Relaxed point defects in PIn2As (R3m)

Each is one defect in a periodic cell, named by the atoms that it adds and removes. Nearby atoms may have rearranged, and its site needn't be the most stable one. Unless it was free, the lattice is the bulk crystal's, which may come from another functional.

One interstitial P atom (As12In24P13, charge -1), loosely relaxed in r2SCAN:
49
Lattice="-8.4936 2.4519 -6.9368 -2.1234 -8.5817 -6.9368 -10.6171 1.226 6.9368" pbc="T T T"
In -10.562 -6.044 -11.305
As -10.658 -3.633 -10.283
In -8.615 -0.205 -7.902
In -4.561 -7.471 -7.804
In -14.78 -3.725 -7.771
In -6.394 -3.69 -7.785
In -10.717 -3.732 -7.67
P -16.835 -5.009 -6.964
P -4.351 -5.006 -6.978
P -8.519 -4.885 -6.981
P -6.427 -1.234 -6.998
P -12.77 -5.015 -6.871
P -10.75 -1.317 -6.921
P -9.4 1.847 -6.741
In -19.163 -1.32 -4.493
In -4.268 -4.959 -4.417
In -16.973 -4.945 -4.411
In -8.474 -4.908 -4.436
In -14.901 -1.29 -4.412
In -6.418 -1.243 -4.444
In -10.648 -1.148 -4.374
In -12.764 2.402 -4.402
In -12.727 -4.93 -4.314
As -14.868 -6.192 -3.467
As -10.56 -6.174 -3.524
As -6.386 -6.171 -3.476
As -17.031 -2.494 -3.496
As -12.756 -2.464 -3.461
As -4.318 -2.494 -3.478
As -8.529 -2.45 -3.503
As -14.886 1.163 -3.483
As -6.381 1.204 -3.505
As -10.624 1.275 -3.388
In -10.257 -6.09 -0.925
In -8.435 -2.368 -0.86
In -6.539 1.272 -0.859
In -12.763 -2.664 -0.823
In -4.32 -2.488 -0.831
In -14.889 1.135 -0.848
In -10.803 1.122 -0.782
P -10.486 -3.609 -0.092
P -6.405 -3.732 -0.031
P -12.857 -0.174 0.009
P -8.596 0.032 -0.028
P -4.552 -0.049 -0.006
P -12.39 -6.114 0.227
In -8.495 -0.045 2.516
In -12.795 -0.066 2.558
As -10.631 -1.305 3.369

One interstitial P atom (As12In24P13, charge -3), loosely relaxed in r2SCAN:
49
Lattice="-8.4936 2.4519 -6.9368 -2.1234 -8.5817 -6.9368 -10.6171 1.226 6.9368" pbc="T T T"
In -10.517 -6.071 -11.418
As -10.671 -3.625 -10.416
In -4.357 -7.619 -7.857
In -8.769 0.032 -7.851
In -10.583 -3.571 -7.752
In -14.926 -3.771 -7.736
In -6.369 -3.682 -7.634
P -4.37 -5.259 -7.055
P -6.73 -1.162 -7.051
P -17.034 -5.028 -6.948
P -8.536 -4.927 -6.916
P -12.684 -4.781 -6.923
P -15.12 -1.375 -6.78
P -10.754 -1.192 -6.815
In -4.267 -4.69 -4.474
In -6.2 -1.35 -4.466
In -16.987 -4.917 -4.382
In -12.794 -4.901 -4.355
In -8.54 -4.926 -4.355
In -19.126 -1.215 -4.381
In -10.591 -1.226 -4.27
In -12.733 2.486 -4.277
In -14.938 -1.271 -4.249
As -14.892 -6.276 -3.571
As -10.656 -6.154 -3.461
As -6.352 1.156 -3.481
As -10.494 1.304 -3.546
As -6.353 -6.069 -3.439
As -17.066 -2.493 -3.369
As -12.767 -2.46 -3.38
As -8.438 -2.464 -3.438
As -14.881 1.205 -3.382
As -4.211 -2.429 -3.038
In -10.239 1.444 -0.925
In -10.616 -6.132 -0.821
In -8.603 -2.463 -0.799
In -6.262 1.204 -0.817
In -12.94 -2.34 -0.7
In -14.859 0.99 -0.702
In -4.529 -2.614 -0.532
P -12.289 0.257 -0.382
P -10.744 -3.661 -0.011
P -8.359 -0.014 0.012
P -4.289 -0.135 0.118
P -14.734 -1.16 0.836
In -12.808 -0.039 2.131
In -8.515 -0.052 2.581
As -10.756 -1.175 3.371
P -10.619 1.225 6.85

One interstitial P atom (As12In24P13, charge +2, atomic moments summing to 0.6 μB), loosely relaxed in r2SCAN:
49
Lattice="-8.4936 2.4519 -6.9368 -2.1234 -8.5817 -6.9368 -10.6171 1.226 6.9368" pbc="T T T"
In -10.692 -6.175 -11.362
As -10.419 -3.783 -10.332
In -4.235 -7.377 -7.812
In -8.502 0.017 -7.809
In -10.638 -3.704 -7.711
In -14.865 -3.628 -7.701
In -6.347 -3.666 -7.47
P -12.768 -4.926 -6.979
P -10.603 -1.235 -7.002
P -16.983 -4.863 -6.931
P -8.534 -4.929 -6.905
P -14.845 -1.218 -6.85
In -3.901 -5.071 -4.466
In -10.609 -1.246 -4.469
In -6.34 -0.85 -4.46
In -12.755 2.477 -4.47
In -8.827 -5.089 -4.399
In -12.855 -4.944 -4.434
In -16.956 -4.753 -4.38
In -18.962 -1.274 -4.378
In -14.779 -1.183 -4.28
P -6.338 -3.667 -4.161
As -14.956 -6.172 -3.497
As -12.665 -2.519 -3.473
As -10.658 1.204 -3.483
As -14.878 1.319 -3.473
As -10.84 -6.262 -3.394
As -6.389 -6.012 -3.437
As -8.402 -2.521 -3.44
As -4.34 -2.509 -3.435
As -6.363 1.448 -3.397
As -16.882 -2.393 -3.273
In -10.633 -6.143 -0.765
In -12.669 -2.483 -0.844
In -8.449 -2.482 -0.768
In -4.267 -2.468 -0.756
In -10.636 1.211 -0.845
In -6.4 1.218 -0.776
In -14.848 1.292 -0.844
P -12.764 -0.021 -0.09
P -4.247 0.011 -0.066
P -14.779 -3.721 -0.044
P -10.573 -3.702 0.008
P -8.523 -0.016 -0.043
P -0.022 -0.015 -0.016
P -16.978 0.091 -0.039
In -12.75 -0.009 2.433
In -8.578 -0.085 2.501
As -10.695 -1.285 3.442

One interstitial P atom (As12In24P13, charge -2, atomic moments summing to 0.6 μB), loosely relaxed in r2SCAN:
49
Lattice="-8.4936 2.4519 -6.9368 -2.1234 -8.5817 -6.9368 -10.6171 1.226 6.9368" pbc="T T T"
In -10.557 -6.095 -11.401
As -10.663 -3.655 -10.4
In -4.369 -7.562 -7.795
In -8.729 0.001 -7.791
In -14.934 -3.765 -7.742
In -6.409 -3.703 -7.671
In -10.596 -3.583 -7.742
P -4.362 -5.165 -7.011
P -6.653 -1.198 -7.006
P -17.044 -5.003 -6.941
P -8.549 -4.937 -6.916
P -12.704 -4.783 -6.914
P -15.113 -1.37 -6.796
P -10.773 -1.192 -6.85
In -17.008 -4.928 -4.381
In -8.539 -4.927 -4.357
In -4.268 -4.783 -4.434
In -6.277 -1.308 -4.428
In -19.144 -1.227 -4.379
In -12.787 -4.899 -4.349
In -14.95 -1.28 -4.262
In -10.622 -1.225 -4.301
In -12.745 2.451 -4.3
As -14.895 -6.221 -3.521
As -10.657 -6.157 -3.458
As -6.375 1.174 -3.466
As -10.527 1.279 -3.514
As -6.376 -6.109 -3.444
As -17.075 -2.501 -3.384
As -12.778 -2.458 -3.403
As -8.482 -2.466 -3.442
As -14.885 1.192 -3.4
As -4.233 -2.445 -3.173
In -10.227 1.45 -0.89
In -10.639 -6.142 -0.821
In -8.604 -2.472 -0.805
In -6.28 1.196 -0.808
In -12.867 -2.374 -0.745
In -14.864 1.073 -0.738
In -4.546 -2.624 -0.634
P -12.317 0.245 -0.414
P -10.73 -3.678 -0.003
P -8.37 -0.031 0.021
P -4.299 -0.151 0.089
P -14.51 -1.028 0.796
In -12.682 0.033 2.197
In -8.507 -0.05 2.586
As -10.711 -1.205 3.419
P -10.638 1.216 6.865

One interstitial As atom (As13In24P12, charge +1), relaxed in r2SCAN:
49
Lattice="-8.4936 2.4519 -6.9368 -2.1234 -8.5817 -6.9368 -10.6171 1.226 6.9368" pbc="T T T"
In -10.894 -6.143 -11.084
As -10.683 -3.633 -10.321
In -4.518 -7.252 -7.785
In -14.559 -3.733 -7.805
In -6.408 -3.624 -7.832
In -10.55 -3.64 -7.697
In -8.512 0.136 -7.665
P -8.451 -4.957 -7.06
P -16.514 -5.134 -6.976
P -14.852 -1.321 -6.965
P -12.576 -4.99 -6.874
P -4.348 -4.851 -6.937
P -10.625 -1.176 -6.915
P -6.421 -1.194 -6.941
P -2.523 -8.467 -6.735
As -19.691 -3.557 -6.312
In -8.405 -4.895 -4.543
In -17.155 -4.844 -4.487
In -4.28 -4.89 -4.388
In -14.892 -1.286 -4.418
In -10.66 -1.258 -4.371
In -6.43 -1.232 -4.377
In -12.839 2.43 -4.395
In -12.839 -4.933 -4.32
In -19.198 -1.058 -4.233
As -10.564 -6.183 -3.785
As -6.369 -6.162 -3.483
As -15.022 -6.08 -3.467
As -12.777 -2.487 -3.456
As -8.542 -2.516 -3.5
As -17.062 -2.41 -3.522
As -14.921 1.154 -3.474
As -6.508 1.232 -3.522
As -4.325 -2.457 -3.437
As -10.827 1.137 -3.339
In -9.813 -6.58 -1.416
In -8.532 -2.675 -0.875
In -6.479 1.145 -0.886
In -12.841 -2.495 -0.835
In -4.283 -2.469 -0.81
In -14.821 1.044 -0.835
In -10.681 1.142 -0.726
P -8.569 -0.191 -0.096
P -4.382 -0.029 -0.006
P -10.79 -3.699 0.115
P -12.759 -0.117 0.081
In -8.512 -0.127 2.432
In -12.847 0.026 2.622
As -10.667 -1.061 3.572

One interstitial As atom (As13In24P12, charge +3), relaxed in r2SCAN:
49
Lattice="-8.4936 2.4519 -6.9368 -2.1234 -8.5817 -6.9368 -10.6171 1.226 6.9368" pbc="T T T"
In -10.561 -6.108 -11.216
As -10.635 -3.62 -10.41
In -14.822 -3.656 -7.772
In -10.61 -3.681 -7.767
In -6.381 -3.699 -7.77
In -4.36 -7.311 -7.657
In -8.502 -0.137 -7.658
P -16.898 -4.941 -6.951
P -12.725 -4.915 -7
P -8.503 -4.919 -6.99
P -10.657 -1.25 -6.941
In -12.729 -4.765 -4.484
In -8.334 -4.819 -4.47
In -17.048 -4.859 -4.426
In -4.288 -4.914 -4.407
In -19.09 -1.316 -4.423
In -6.39 -1.278 -4.409
In -14.854 -1.231 -4.427
In -10.621 -1.205 -4.399
In -12.727 2.427 -4.398
As -14.846 -6.175 -3.459
As -6.368 -6.178 -3.463
As -4.288 -2.488 -3.457
As -16.954 -2.446 -3.459
As -8.528 -2.437 -3.462
As -10.595 1.236 -3.477
As -6.321 1.162 -3.477
As -10.59 -6.122 -3.444
As -12.737 -2.401 -3.449
As -14.814 1.188 -3.447
In -12.753 -2.466 -0.826
In -4.25 -2.462 -0.833
In -8.445 -2.438 -0.832
In -14.873 1.2 -0.825
In -10.62 1.219 -0.835
In -6.361 1.221 -0.835
In -10.441 -6.04 -0.705
P -12.709 -7.348 -0.064
P -12.744 -0.014 -0.071
P -8.488 0.009 -0.066
P -14.873 -3.654 -0.01
P -6.361 -3.681 -0.028
P -10.593 -3.599 -0.011
P -16.962 -0.042 -0.012
P -4.282 -0.035 -0.003
In -12.861 -0.079 2.437
In -8.356 -0.069 2.448
As -10.638 -1.202 3.477
As -10.544 1.254 4.351

One interstitial As atom (As13In24P12, charge -1), loosely relaxed in r2SCAN:
49
Lattice="-8.4936 2.4519 -6.9368 -2.1234 -8.5817 -6.9368 -10.6171 1.226 6.9368" pbc="T T T"
In -10.595 -6.12 -11.371
As -10.629 -3.666 -10.453
In -4.164 -7.254 -7.807
In -14.898 -3.791 -7.786
In -10.633 -3.646 -7.825
In -8.363 0.019 -7.806
In -6.501 -3.756 -7.689
P -17.052 -5.039 -6.998
P -12.729 -4.885 -6.987
P -10.46 -1.205 -7.016
P -8.6 -4.967 -6.931
P -4.294 -4.85 -6.949
P -6.347 -1.298 -6.948
P -15.808 -1.78 -6.42
In -10.596 -1.209 -4.48
In -12.717 2.459 -4.48
In -16.99 -4.894 -4.445
In -12.722 -4.871 -4.427
In -8.528 -4.928 -4.383
In -4.267 -4.855 -4.37
In -6.339 -1.276 -4.369
In -19.104 -1.234 -4.444
In -14.912 -1.261 -4.191
As -4.078 -2.356 -3.617
As -6.389 -6.175 -3.515
As -14.84 -6.088 -3.519
As -10.641 -6.148 -3.473
As -8.543 -2.452 -3.515
As -12.703 -2.427 -3.499
As -14.823 1.236 -3.501
As -10.594 1.238 -3.545
As -6.364 1.204 -3.517
As -17.086 -2.509 -3.352
As -6.002 -3.472 -1.347
In -12.816 -2.427 -0.851
In -3.877 -2.238 -0.915
In -14.881 1.14 -0.852
In -6.352 1.193 -0.889
In -10.551 1.259 -0.911
In -10.606 -6.125 -0.833
In -8.598 -2.432 -0.849
P -12.722 -7.346 -0.055
P -10.759 -3.668 -0.06
P -12.668 0.04 -0.133
P -4.15 0.125 -0.079
P -8.468 -0.007 -0.05
In -12.611 0.076 2.401
In -8.454 -0.009 2.511
As -10.57 -1.228 3.419

One interstitial As atom (As13In24P12, charge -3), loosely relaxed in r2SCAN:
49
Lattice="-8.4936 2.4519 -6.9368 -2.1234 -8.5817 -6.9368 -10.6171 1.226 6.9368" pbc="T T T"
In -10.513 -6.069 -11.427
As -10.661 -3.634 -10.403
In -4.364 -7.623 -7.847
In -8.776 0.032 -7.845
In -14.928 -3.775 -7.728
In -10.58 -3.566 -7.738
In -6.39 -3.694 -7.636
P -4.376 -5.268 -7.044
P -6.746 -1.163 -7.04
P -17.039 -5.019 -6.943
P -8.545 -4.935 -6.905
P -12.682 -4.776 -6.922
P -15.133 -1.385 -6.77
P -10.765 -1.185 -6.82
In -16.989 -4.921 -4.378
In -12.789 -4.899 -4.356
In -4.275 -4.739 -4.439
In -6.242 -1.336 -4.433
In -19.133 -1.208 -4.378
In -8.539 -4.926 -4.35
In -10.594 -1.216 -4.282
In -12.727 2.473 -4.284
In -14.947 -1.276 -4.24
As -14.886 -6.263 -3.563
As -10.483 1.308 -3.552
As -10.655 -6.154 -3.46
As -6.356 1.165 -3.468
As -6.368 -6.089 -3.43
As -17.077 -2.497 -3.367
As -12.766 -2.457 -3.397
As -8.46 -2.468 -3.429
As -14.881 1.205 -3.397
As -4.219 -2.436 -3.049
In -10.216 1.458 -0.932
In -10.619 -6.132 -0.824
In -8.604 -2.462 -0.792
In -6.254 1.2 -0.805
In -12.897 -2.352 -0.73
In -14.858 1.031 -0.729
In -4.551 -2.632 -0.546
P -12.265 0.274 -0.42
P -10.737 -3.668 -0.006
P -8.353 -0.014 0.012
P -4.289 -0.153 0.115
As -14.73 -1.158 0.822
In -12.738 0.007 2.099
In -8.512 -0.049 2.578
As -10.746 -1.171 3.377
P -10.617 1.227 6.845

One interstitial As atom (As13In24P12, charge +2, atomic moments summing to 0.5 μB), loosely relaxed in r2SCAN:
49
Lattice="-8.4936 2.4519 -6.9368 -2.1234 -8.5817 -6.9368 -10.6171 1.226 6.9368" pbc="T T T"
In -10.613 -6.133 -11.161
As -10.633 -3.647 -10.418
In -14.828 -3.663 -7.78
In -10.618 -3.686 -7.778
In -6.38 -3.692 -7.797
In -4.35 -7.311 -7.697
In -8.499 -0.132 -7.689
P -16.904 -4.947 -6.955
P -12.73 -4.921 -7.006
P -8.503 -4.916 -6.989
P -10.659 -1.256 -6.951
In -12.747 -4.824 -4.475
In -8.306 -4.8 -4.466
In -17.004 -4.901 -4.41
In -4.264 -4.899 -4.404
In -19.109 -1.274 -4.415
In -6.369 -1.252 -4.399
In -14.875 -1.244 -4.419
In -10.642 -1.237 -4.41
In -12.761 2.431 -4.412
As -6.348 -6.172 -3.474
As -14.861 -6.143 -3.468
As -10.547 -6.1 -3.512
As -16.985 -2.463 -3.488
As -4.262 -2.468 -3.465
As -12.754 -2.436 -3.469
As -8.514 -2.419 -3.472
As -14.846 1.189 -3.465
As -10.649 1.205 -3.489
As -6.344 1.19 -3.486
In -12.765 -2.46 -0.844
In -4.257 -2.463 -0.837
In -8.457 -2.44 -0.841
In -14.873 1.194 -0.84
In -10.637 1.208 -0.845
In -6.37 1.22 -0.848
In -10.403 -6.02 -0.703
P -8.495 0.006 -0.072
P -14.879 -3.655 -0.011
P -6.369 -3.685 -0.03
P -10.607 -3.601 -0.02
P -16.964 -0.039 -0.009
P -12.75 -0.017 -0.044
P -4.287 -0.027 -0.017
P -19.101 3.676 0.004
In -8.413 -0.068 2.457
In -12.794 -0.037 2.492
As -10.622 -1.243 3.466
As -10.352 1.322 4.55

One interstitial As atom (As13In24P12, charge -2, atomic moments summing to 0.6 μB), loosely relaxed in r2SCAN:
49
Lattice="-8.4936 2.4519 -6.9368 -2.1234 -8.5817 -6.9368 -10.6171 1.226 6.9368" pbc="T T T"
In -10.548 -6.091 -11.404
As -10.66 -3.657 -10.39
In -4.373 -7.574 -7.789
In -8.742 0.004 -7.791
In -14.935 -3.771 -7.739
In -6.416 -3.709 -7.666
In -10.591 -3.579 -7.733
P -4.366 -5.182 -7.001
P -6.673 -1.195 -7.001
P -17.048 -4.994 -6.937
P -8.552 -4.94 -6.906
P -12.701 -4.779 -6.914
P -10.782 -1.187 -6.851
P -15.129 -1.383 -6.786
In -17.009 -4.933 -4.377
In -12.78 -4.892 -4.351
In -8.54 -4.929 -4.352
In -4.276 -4.806 -4.405
In -6.3 -1.305 -4.405
In -19.15 -1.221 -4.376
In -14.962 -1.289 -4.255
In -10.621 -1.211 -4.307
In -12.736 2.444 -4.305
As -14.886 -6.208 -3.516
As -10.656 -6.158 -3.459
As -6.375 1.175 -3.456
As -10.514 1.288 -3.515
As -6.386 -6.123 -3.438
As -17.086 -2.505 -3.379
As -12.775 -2.452 -3.416
As -8.496 -2.469 -3.438
As -14.882 1.19 -3.417
As -4.236 -2.445 -3.164
In -10.212 1.459 -0.889
In -10.64 -6.143 -0.824
In -8.605 -2.472 -0.803
In -12.843 -2.403 -0.768
In -14.885 1.108 -0.768
In -6.272 1.195 -0.8
In -4.569 -2.64 -0.633
P -12.31 0.255 -0.465
P -10.722 -3.685 0.001
P -8.365 -0.032 0.02
P -4.299 -0.166 0.088
As -14.524 -1.032 0.807
In -12.603 0.086 2.155
In -8.501 -0.049 2.582
As -10.701 -1.199 3.42
P -10.635 1.218 6.865

One interstitial In atom (As12In25P12, charge +3), relaxed in r2SCAN:
49
Lattice="-8.4936 2.4519 -6.9368 -2.1234 -8.5817 -6.9368 -10.6171 1.226 6.9368" pbc="T T T"
In -10.598 -6.125 -11.388
As -10.569 -3.713 -10.401
In -4.209 -7.353 -7.786
In -10.615 -3.694 -7.778
In -6.361 -3.675 -7.795
In -8.469 0.029 -7.786
In -14.85 -3.832 -7.668
P -17.017 -4.929 -6.958
P -8.478 -4.897 -7.014
P -10.556 -1.25 -6.977
P -12.695 -4.941 -6.95
In -8.617 -4.973 -4.504
In -4.114 -4.992 -4.507
In -10.755 -1.153 -4.459
In -6.37 -1.073 -4.51
In -12.745 2.298 -4.461
In -16.988 -4.902 -4.415
In -12.755 -4.948 -4.405
In -19.112 -1.227 -4.414
In -14.875 -1.238 -4.284
As -10.653 -6.155 -3.45
As -6.356 -6.191 -3.493
As -14.892 -6.131 -3.479
As -17.008 -2.464 -3.498
As -12.742 -2.495 -3.493
As -8.536 -2.409 -3.496
As -4.218 -2.443 -3.503
As -14.896 1.24 -3.495
As -10.583 1.245 -3.471
As -6.371 1.278 -3.464
In -6.386 -3.687 -2.642
In -12.742 -2.455 -0.85
In -14.863 1.225 -0.852
In -10.61 -6.128 -0.829
In -4.104 -2.375 -0.771
In -10.635 1.213 -0.837
In -6.378 1.233 -0.841
In -8.622 -2.364 -0.734
P -14.861 -3.676 -0.087
P -16.98 -0.002 -0.089
P -12.752 -0.009 -0.07
P -12.728 -7.351 -0.047
P -10.653 -3.694 -0.021
P -6.354 -3.67 -0.047
P -8.5 0.055 -0.013
P -4.235 0.059 -0.042
In -12.614 0.073 2.449
In -8.534 0.001 2.531
As -10.632 -1.25 3.458

One interstitial In atom (As12In25P12, charge +1), relaxed in r2SCAN:
49
Lattice="-8.4936 2.4519 -6.9368 -2.1234 -8.5817 -6.9368 -10.6171 1.226 6.9368" pbc="T T T"
In -10.587 -6.115 -11.323
As -10.607 -3.687 -10.355
In -14.881 -3.754 -7.743
In -10.609 -3.685 -7.715
In -6.397 -3.696 -7.71
In -4.237 -7.107 -7.636
In -8.277 -0.118 -7.641
P -21.209 -4.888 -6.932
P -16.996 -4.929 -6.919
P -12.735 -4.903 -6.933
P -8.489 -4.899 -6.889
P -10.618 -1.238 -6.909
P -15.068 -1.346 -6.838
In -16.997 -4.912 -4.365
In -12.72 -4.924 -4.387
In -19.125 -1.228 -4.363
In -8.493 -4.9 -4.339
In -4.235 -4.902 -4.284
In -14.919 -1.264 -4.285
In -10.615 -1.226 -4.348
In -6.362 -1.218 -4.283
In -12.744 2.456 -4.348
As -14.859 -6.119 -3.458
As -12.75 -2.475 -3.484
As -14.883 1.22 -3.481
As -10.592 1.242 -3.493
As -10.61 -6.131 -3.433
As -6.373 -6.131 -3.432
As -17.033 -2.478 -3.391
As -8.497 -2.451 -3.43
As -4.237 -2.447 -3.383
As -6.372 1.238 -3.418
In -2.16 -1.243 -1.715
In -12.695 -2.449 -0.868
In -14.842 1.258 -0.865
In -10.533 1.273 -0.877
In -10.596 -6.121 -0.792
In -8.566 -2.433 -0.804
In -6.373 1.239 -0.778
In -4.503 -2.603 -0.62
P -12.683 0.032 -0.204
P -10.642 -3.677 0.019
P -8.488 0.003 0
P -4.259 0.007 0.03
P -14.83 -3.51 0.094
P -16.829 -0.056 0.094
In -12.735 0.006 2.284
In -8.49 0.019 2.547
As -10.605 -1.223 3.476

One interstitial In atom (As12In25P12, charge +2, atomic moments summing to 0.6 μB), relaxed in r2SCAN:
49
Lattice="-8.4936 2.4519 -6.9368 -2.1234 -8.5817 -6.9368 -10.6171 1.226 6.9368" pbc="T T T"
In -10.595 -6.122 -11.389
As -10.589 -3.703 -10.408
In -4.214 -7.346 -7.796
In -10.619 -3.687 -7.782
In -6.381 -3.686 -7.773
In -8.469 0.024 -7.795
In -14.861 -3.806 -7.683
P -12.704 -4.93 -6.953
P -8.501 -4.915 -7.001
P -10.568 -1.239 -6.989
P -17.018 -4.925 -6.949
P -14.856 -1.226 -6.909
In -8.612 -4.972 -4.484
In -4.15 -4.976 -4.495
In -10.738 -1.162 -4.458
In -6.38 -1.114 -4.495
In -12.746 2.312 -4.462
In -16.989 -4.907 -4.403
In -12.747 -4.911 -4.406
In -19.118 -1.224 -4.4
In -14.904 -1.254 -4.284
As -10.66 -6.158 -3.461
As -6.385 -6.229 -3.512
As -14.869 -6.109 -3.489
As -17.033 -2.477 -3.464
As -12.748 -2.474 -3.478
As -8.584 -2.418 -3.513
As -4.157 -2.406 -3.547
As -14.884 1.224 -3.478
As -10.575 1.25 -3.49
As -6.373 1.258 -3.474
In -6.358 -3.674 -2.631
In -10.615 1.224 -0.86
In -10.612 -6.127 -0.836
In -12.734 -2.444 -0.845
In -4.13 -2.39 -0.798
In -14.854 1.225 -0.844
In -6.376 1.22 -0.848
In -8.6 -2.392 -0.747
P -12.731 -7.351 -0.051
P -14.862 -3.671 -0.08
P -16.98 -0.004 -0.08
P -12.727 0.006 -0.077
P -4.231 0.043 -0.055
P -10.65 -3.695 -0.01
P -8.496 0.038 -0.018
In -12.6 0.08 2.45
In -8.498 -0.008 2.529
As -10.6 -1.239 3.449

P in place of one In atom (As12In23P13, charge +1, atomic moments summing to 0.6 μB), loosely relaxed in r2SCAN:
48
Lattice="-8.4936 2.4519 -6.9368 -2.1234 -8.5817 -6.9368 -10.6171 1.226 6.9368" pbc="T T T"
P -10.606 -6.122 -13.7
P -10.637 -6.149 -11.37
As -10.596 -3.877 -10.473
In -14.859 -3.672 -7.754
In -10.617 -3.74 -7.759
In -4.251 -7.341 -7.71
In -6.365 -3.677 -7.733
In -8.482 -0.013 -7.71
P -10.621 -1.256 -6.992
P -16.973 -4.907 -6.936
P -12.749 -4.909 -6.939
P -8.489 -4.904 -6.923
In -17.005 -4.87 -4.386
In -12.754 -4.89 -4.37
In -8.531 -4.926 -4.355
In -4.25 -4.925 -4.396
In -19.092 -1.264 -4.389
In -14.844 -1.22 -4.389
In -10.587 -1.23 -4.43
In -6.388 -1.226 -4.394
In -12.735 2.482 -4.429
As -6.376 -6.126 -3.459
As -8.496 -2.461 -3.46
As -12.712 -2.425 -3.463
As -4.23 -2.446 -3.474
As -14.829 1.23 -3.462
As -10.518 1.287 -3.536
As -6.522 1.338 -3.532
As -10.659 -6.159 -3.424
As -14.888 -6.124 -3.426
As -16.965 -2.439 -3.436
In -10.596 -6.12 -0.775
In -8.486 -2.454 -0.818
In -4.248 -2.455 -0.832
In -12.725 -2.433 -0.821
In -14.842 1.229 -0.82
In -10.599 1.237 -0.836
In -6.421 1.252 -0.82
P -4.273 0.009 -0.055
P -14.846 -3.661 -0.008
P -10.613 -3.667 -0.001
P -6.365 -3.676 -0.01
P -16.964 0.003 -0.007
P -12.716 0.015 -0.016
P -8.503 -0.007 -0.004
In -12.713 0.016 2.552
In -8.489 -0.028 2.565
As -10.625 -1.257 3.511

In in place of one P atom (As12In25P11, charge -2), loosely relaxed in r2SCAN:
48
Lattice="-8.4936 2.4519 -6.9368 -2.1234 -8.5817 -6.9368 -10.6171 1.226 6.9368" pbc="T T T"
In -10.623 -6.141 -11.204
As -10.598 -3.656 -10.321
In -4.335 -7.371 -7.779
In -14.789 -3.677 -7.76
In -6.312 -3.642 -7.765
In -8.558 -0.066 -7.779
In -10.615 -3.69 -7.708
P -16.906 -4.875 -7.013
P -8.445 -4.872 -6.981
P -4.264 -4.914 -6.958
P -6.39 -1.232 -6.961
P -12.719 -4.939 -6.921
P -10.668 -1.284 -6.902
In -17.022 -4.892 -4.463
In -19.123 -1.259 -4.467
In -12.753 -4.93 -4.361
In -8.447 -4.871 -4.439
In -4.205 -4.918 -4.4
In -14.87 -1.229 -4.39
In -10.628 -1.202 -4.353
In -6.359 -1.183 -4.404
In -12.727 2.439 -4.352
As -14.932 -6.107 -3.51
As -10.554 -6.093 -3.547
As -6.345 -6.12 -3.47
As -16.995 -2.452 -3.487
As -12.751 -2.462 -3.455
As -8.477 -2.428 -3.473
As -14.878 1.224 -3.456
As -4.269 -2.464 -3.442
As -6.336 1.23 -3.378
As -10.644 1.213 -3.344
In -10.52 -6.076 -0.895
In -12.749 -2.487 -0.808
In -4.249 -2.45 -0.792
In -8.458 -2.385 -0.827
In -14.898 1.239 -0.81
In -6.38 1.237 -0.764
In -10.7 1.18 -0.738
P -10.552 -3.622 -0.079
In -12.704 -7.333 -0.004
P -6.374 -3.677 -0.012
P -12.817 -0.042 0.03
P -8.516 0.037 0.017
P -4.32 -0.011 0.037
In -12.754 -0.007 2.589
In -8.524 0.001 2.577
As -10.632 -1.297 3.428

In in place of one P atom (As12In25P11, charge -1, atomic moments summing to 0.6 μB), loosely relaxed in r2SCAN:
48
Lattice="-8.4936 2.4519 -6.9368 -2.1234 -8.5817 -6.9368 -10.6171 1.226 6.9368" pbc="T T T"
In -10.634 -6.133 -11.121
As -10.609 -3.637 -10.373
In -14.773 -3.672 -7.762
In -6.334 -3.654 -7.773
In -4.372 -7.344 -7.715
In -10.619 -3.723 -7.73
In -8.549 -0.116 -7.722
P -16.866 -4.889 -6.986
P -8.462 -4.883 -6.966
P -12.714 -4.955 -6.925
P -10.682 -1.31 -6.933
In -16.976 -4.895 -4.439
In -12.745 -4.933 -4.353
In -8.475 -4.89 -4.406
In -4.238 -4.894 -4.415
In -19.1 -1.218 -4.442
In -14.87 -1.229 -4.394
In -10.631 -1.243 -4.385
In -6.363 -1.219 -4.417
In -12.766 2.456 -4.383
As -14.898 -6.127 -3.459
As -10.576 -6.105 -3.472
As -6.35 -6.122 -3.471
As -16.996 -2.454 -3.486
As -12.755 -2.466 -3.461
As -4.256 -2.451 -3.455
As -8.482 -2.434 -3.473
As -14.884 1.222 -3.463
As -10.67 1.199 -3.421
As -6.335 1.219 -3.438
In -10.459 -6.044 -0.798
In -12.744 -2.482 -0.819
In -4.255 -2.453 -0.811
In -8.447 -2.377 -0.828
In -14.888 1.238 -0.821
In -10.685 1.185 -0.781
In -6.412 1.251 -0.796
P -10.545 -3.586 -0.053
In -12.697 -7.334 -0.041
P -14.887 -3.66 -0.026
P -6.371 -3.677 -0.016
P -16.984 -0.026 -0.028
P -12.795 -0.031 0.003
P -8.524 0.046 0.012
P -4.354 -0.009 0.004
In -12.741 0 2.565
In -8.522 0.013 2.583
As -10.631 -1.257 3.473
